Relaxed structures: I41/amd Sn(100) on Pbam Y4C5(010)

4 cells of Sn(100) on 3 of Y4C5(010), with [01-1] along [100]; the film is strained by +0.9% and −3.9% in the plane and +1.7% along its normal. The learned potential PET-MAD placed the film on the substrate, for up to three pairs of terminations. DFT then relaxed up to 6 Å on each side of the interface, with the rest of the substrate held and the rest of the film rigid, and the same atoms of each slab alone.

The interface (30 C, 32 Sn and 24 Y atoms), relaxed in r2SCAN+rVV10:
86
Lattice="0 6.5671 0 -10.9839 0 0 0 0 35.84" pbc="T T F"
C -9.156 4.335 7.038
C -5.495 4.335 7.038
C -1.833 4.335 7.038
Y -7.328 5.945 7.475
Y -3.667 5.945 7.475
Y -0.005 5.945 7.475
C -9.156 0.984 7.919
C -5.495 0.984 7.919
C -1.834 0.984 7.919
C -9.159 4.34 8.334
C -5.498 4.34 8.334
C -1.837 4.34 8.334
Y -7.326 2.66 8.67
Y -3.664 2.66 8.67
Y -0.003 2.66 8.67
C -9.156 0.64 9.198
C -5.495 0.64 9.198
C -1.833 0.64 9.198
Y -9.156 4.907 10.64
Y -5.495 4.907 10.64
Y -1.833 4.907 10.64
C -7.325 3.276 11.073
C -3.664 3.276 11.073
C -0.003 3.276 11.073
Y -9.153 1.682 11.6
Y -5.492 1.682 11.6
Y -1.83 1.682 11.6
C -9.159 5.896 13.017
C -5.49 5.894 12.986
C -1.826 5.917 13.016
Y -7.326 3.984 13.446
Y -3.659 3.98 13.446
Y 0 3.982 13.449
C -5.49 2.364 13.846
C -9.162 2.371 13.892
C -1.823 2.371 13.894
C -9.155 5.631 14.324
C -5.492 5.645 14.292
C -1.828 5.624 14.317
Y -7.331 0.7 14.673
Y -3.649 0.695 14.674
Y -0.002 0.693 14.718
C -5.482 2.655 15.141
C -9.164 2.603 15.201
C -1.826 2.583 15.207
Y -9.129 5.007 16.625
Y -5.478 5.003 16.57
Y -1.849 4.989 16.614
C -10.983 0.069 17.043
C -7.31 0.119 16.971
C -3.657 0.077 16.994
Y -5.466 1.707 17.366
Y -1.867 1.643 17.496
Y -9.14 1.656 17.486
Sn -7.261 3.561 19.131
Sn -7.034 6.343 19.207
Sn -3.675 3.537 19.281
Sn -3.95 6.32 19.271
Sn -0.045 6.327 19.287
Sn -0.085 3.516 19.392
Sn -8.933 1.445 20.708
Sn -2.135 1.423 20.894
Sn -5.895 3.703 21.741
Sn -10.707 3.334 22.589
Sn -4.833 6.325 22.828
Sn -10.836 0.306 22.989
Sn -8.286 5.04 23.028
Sn -2.169 4.984 22.98
Sn -7.263 1.373 23.069
Sn -3.57 2.409 23.368
Sn -5.215 0.109 25.919
Sn -2.198 1.55 25.922
Sn -7.961 1.75 25.919
Sn -4.944 3.192 25.922
Sn -10.707 3.392 25.919
Sn -7.69 4.834 25.922
Sn -2.469 5.034 25.919
Sn -10.436 6.476 25.922
Sn -10.673 0.086 28.892
Sn -7.713 1.569 28.887
Sn -2.435 1.728 28.892
Sn -10.459 3.21 28.887
Sn -5.181 3.37 28.892
Sn -2.221 4.852 28.887
Sn -7.927 5.012 28.892
Sn -4.967 6.494 28.887

The strained slab of I41/amd Sn(100) alone (32 Sn atoms), relaxed in r2SCAN+rVV10:
32
Lattice="0 6.5671 0 -10.9839 0 0 0 0 22.4" pbc="T T F"
Sn -5.133 0.061 6.775
Sn -2.262 1.561 6.773
Sn -7.881 1.701 6.77
Sn -5.01 3.202 6.779
Sn -10.625 3.344 6.775
Sn -7.754 4.846 6.772
Sn -2.389 4.984 6.767
Sn -10.502 6.486 6.779
Sn -10.616 0.04 9.715
Sn -7.776 1.576 9.71
Sn -2.369 1.686 9.712
Sn -10.513 3.224 9.712
Sn -5.124 3.324 9.716
Sn -2.284 4.86 9.707
Sn -7.861 4.97 9.712
Sn -5.021 6.507 9.713
Sn -5.207 0.092 12.691
Sn -2.19 1.533 12.694
Sn -7.953 1.733 12.691
Sn -4.936 3.175 12.694
Sn -10.699 3.375 12.691
Sn -7.682 4.817 12.694
Sn -2.461 5.017 12.691
Sn -10.428 6.459 12.694
Sn -10.665 0.069 15.665
Sn -7.705 1.552 15.659
Sn -2.427 1.711 15.665
Sn -10.451 3.193 15.659
Sn -5.173 3.353 15.665
Sn -2.213 4.835 15.659
Sn -7.919 4.995 15.665
Sn -4.959 6.477 15.659

The interface (30 C, 32 Sn and 24 Y atoms), relaxed in r2SCAN+rVV10:
86
Lattice="0 6.5671 0 -10.9839 0 0 0 0 35.84" pbc="T T F"
Y -9.158 5.007 6.927
Y -5.496 5.007 6.927
Y -1.835 5.007 6.927
C -7.325 6.491 7.426
C -3.664 6.491 7.426
C -0.003 6.491 7.426
Y -9.153 1.578 7.813
Y -5.492 1.578 7.813
Y -1.831 1.578 7.813
C -9.154 4.011 9.127
C -5.493 4.011 9.127
C -1.832 4.011 9.127
Y -10.983 5.858 9.747
Y -7.322 5.858 9.747
Y -3.66 5.858 9.747
C -9.153 0.958 10.091
C -5.491 0.958 10.091
C -1.83 0.958 10.091
C -9.155 4.195 10.454
C -5.494 4.195 10.454
C -1.833 4.195 10.454
Y -7.322 2.576 10.914
Y -3.661 2.576 10.914
Y 0 2.576 10.914
C -9.156 0.661 11.392
C -5.495 0.661 11.392
C -1.833 0.661 11.392
Y -9.157 4.865 12.697
Y -5.499 4.891 12.728
Y -1.821 4.888 12.73
C -7.32 3.294 13.294
C -3.66 3.326 13.305
C -0.001 3.285 13.291
Y -9.149 1.713 13.835
Y -5.475 1.749 13.867
Y -1.844 1.741 13.862
C -9.174 5.916 14.869
C -5.542 5.975 14.943
C -1.769 5.969 14.943
Y -10.966 4.22 15.588
Y -7.336 4.239 15.595
Y -3.656 4.327 15.667
C -9.143 2.579 16.089
C -5.508 2.634 16.104
C -1.802 2.623 16.099
C -9.095 6.331 16.087
C -5.295 6.431 16.131
C -2.019 6.419 16.134
Y -10.96 1.033 17.205
Y -7.326 1.048 17.246
C -9.15 2.988 17.34
C -5.496 3.186 17.294
C -1.831 3.195 17.281
Y -3.648 1.222 17.469
Sn -0.952 4.608 18.833
Sn -6.327 4.515 18.924
Sn -9.164 3.155 19.584
Sn -9.149 6.426 19.749
Sn -3.592 5.87 19.917
Sn -6.137 1.339 20.02
Sn -1.076 1.436 20.011
Sn -3.638 3.005 20.17
Sn -9.234 6.347 22.706
Sn -3.416 6.192 22.843
Sn -6.249 1.199 22.882
Sn -0.92 1.472 22.883
Sn -8.934 2.905 22.924
Sn -0.763 4.53 22.887
Sn -6.402 4.672 22.877
Sn -3.75 3.027 23.009
Sn -0.69 1.223 25.877
Sn -6.453 1.423 25.874
Sn -3.436 2.865 25.877
Sn -9.199 3.065 25.874
Sn -6.182 4.507 25.877
Sn -0.961 4.707 25.874
Sn -8.928 6.148 25.877
Sn -3.707 6.349 25.874
Sn -6.205 1.241 28.842
Sn -0.927 1.401 28.848
Sn -8.951 2.883 28.842
Sn -3.673 3.043 28.848
Sn -0.713 4.525 28.842
Sn -6.419 4.684 28.848
Sn -3.459 6.167 28.842
Sn -9.165 6.326 28.848

The slab of Pbam Y4C5(010) alone (30 C and 24 Y atoms), relaxed in r2SCAN+rVV10:
54
Lattice="0 6.5671 0 -10.9839 0 0 0 0 24" pbc="T T F"
Y -9.158 5.007 6.801
Y -5.496 5.007 6.801
Y -1.835 5.007 6.801
C -7.325 6.491 7.299
C -3.664 6.491 7.299
C -0.003 6.491 7.299
Y -9.153 1.578 7.687
Y -5.492 1.578 7.687
Y -1.831 1.578 7.687
C -9.154 4.011 9.001
C -5.493 4.011 9.001
C -1.832 4.011 9.001
Y -10.983 5.858 9.62
Y -7.322 5.858 9.62
Y -3.66 5.858 9.62
C -9.153 0.958 9.964
C -5.491 0.958 9.964
C -1.83 0.958 9.964
C -9.155 4.195 10.328
C -5.494 4.195 10.328
C -1.833 4.195 10.328
Y -7.322 2.576 10.787
Y -3.661 2.576 10.787
Y 0 2.576 10.787
C -9.156 0.661 11.265
C -5.495 0.661 11.265
C -1.833 0.661 11.265
Y -9.154 4.86 12.623
Y -5.493 4.86 12.623
Y -1.832 4.861 12.623
C -7.323 3.283 13.19
C -3.662 3.283 13.189
C -0.001 3.284 13.188
Y -9.155 1.626 13.608
Y -5.493 1.626 13.608
Y -1.831 1.627 13.608
C -9.153 6.008 14.95
C -5.493 6.007 14.95
C -1.832 6.009 14.95
Y -7.324 3.852 15.522
Y -3.661 3.856 15.519
Y -0.001 3.857 15.517
C -9.158 2.264 15.975
C -5.49 2.264 15.976
C -1.83 2.264 15.974
C -9.152 5.563 16.183
C -5.493 5.563 16.182
C -1.832 5.563 16.184
Y -7.323 0.544 16.865
Y -3.661 0.546 16.859
Y -0.001 0.548 16.855
C -9.147 2.069 17.256
C -5.495 2.067 17.256
C -1.832 2.071 17.255
